Relaxed structures: Cu4CoSi2S7

In Cu4CoSi2S7, a fraction x of the Si atoms was replaced by Sn. Every composition used one cell of 14 atoms with 2 of these sites, and the atoms and the lattice relaxed.

Cu4CoSi2S7 (C2), spin-polarized, not the ground state, relaxed in r2SCAN:
{"group": "C2", "cell": {"a": 11.559, "b": 5.248, "c": 8.154, "beta": 98.23}, "sites": [["Co", "2a", 0, 0.009, 0], ["Cu", "4c", 0.1403, 0.9957, 0.4362], ["Cu", "4c", 0.2117, 0.5033, 0.1412], ["S", "2b", 0, 0.2796, 0.5], ["S", "4c", 0.0659, 0.7483, 0.2183], ["S", "4c", 0.1404, 0.2648, 0.914], ["S", "4c", 0.2136, 0.737, 0.6488], ["Si", "4c", 0.0742, 0.5195, 0.7161]]}

Cu4CoSnSiS7 (P1), spin-polarized, not the ground state, relaxed in PBEsol:
14
Lattice="5.8299 -2.6356 0.0442 5.8246 2.6239 0.0442 -1.2354 0.0014 8.1935" pbc="T T T"
Co 5.762 -2.606 0.138
S 4.065 -1.266 0.682
Cu 8.159 -0.011 1.277
S 6.339 1.262 1.781
Si 4.62 0.056 2.308
S 2.948 1.239 2.92
Cu 1.155 -0.057 3.454
S 5.222 -1.302 3.941
Cu 9.317 0.001 4.655
S 1.858 -1.193 5.254
Sn 5.782 0.103 5.974
S 3.885 1.539 6.54
Cu 2.295 0.046 7.09
S 6.321 -1.424 7.818

Cu4CoSnSiS7 (P1), spin-polarized, not the ground state, relaxed in HSE06:
14
Lattice="5.9601 -2.6891 0.0486 5.9565 2.6813 0.0486 -1.258 0.0009 8.3209" pbc="T T T"
Co 5.902 -2.643 0.134
S 4.15 -1.243 0.775
Cu 8.332 -0.01 1.312
S 6.43 1.251 1.867
Si 4.712 0.072 2.379
S 3.043 1.233 2.949
Cu 1.189 -0.052 3.536
S 5.326 -1.26 4.027
Cu 9.516 -0.001 4.714
S 7.82 1.413 5.409
Sn 5.933 0.116 6.024
S 4.037 1.485 6.588
Cu 2.358 0.024 7.208
S 6.491 -1.37 7.844

Cu4CoSn2S7 (C2), spin-polarized, not the ground state, relaxed in PBEsol:
{"group": "C2", "cell": {"a": 11.875, "b": 5.351, "c": 8.471, "beta": 98.39}, "sites": [["Co", "2a", 0, 0.0031, 0], ["Cu", "4c", 0.145, 0.998, 0.4259], ["Cu", "4c", 0.214, 0.5042, 0.1422], ["S", "2b", 0, 0.2279, 0.5], ["S", "4c", 0.081, 0.7761, 0.2044], ["S", "4c", 0.1456, 0.2308, 0.9456], ["S", "4c", 0.2239, 0.7724, 0.6382], ["Sn", "4c", 0.0754, 0.516, 0.7253]]}
